Relaxed surfaces of BiNb6W (P4/nmm)

Miller indices refer to the conventional cell with roughly a = 3.3 Å, c = 27.7 Å. A slab's termination, or an adsorbate's site, needn't be the most stable one. Unless it was free, the lattice is the bulk crystal's, which may come from another functional.

A (001) slab (2 Bi, 12 Nb and 2 W atoms), relaxed in r2SCAN:
16
Lattice="3.3257 0 0 0 3.3257 0 0 0 39.4581" pbc="T T F"
Bi 2.494 2.494 7.353
Nb 0.831 0.831 9.338
Nb 2.494 2.494 10.844
Nb 0.831 0.831 12.428
Nb 2.494 2.494 14.15
W 0.831 0.831 15.69
Nb 2.494 2.494 17.262
Nb 0.831 0.831 18.931
Nb 2.494 2.494 20.527
Nb 0.831 0.831 22.196
W 2.494 2.494 23.768
Nb 0.831 0.831 25.308
Nb 2.494 2.494 27.03
Nb 0.831 0.831 28.614
Nb 2.494 2.494 30.12
Bi 0.831 0.831 32.105
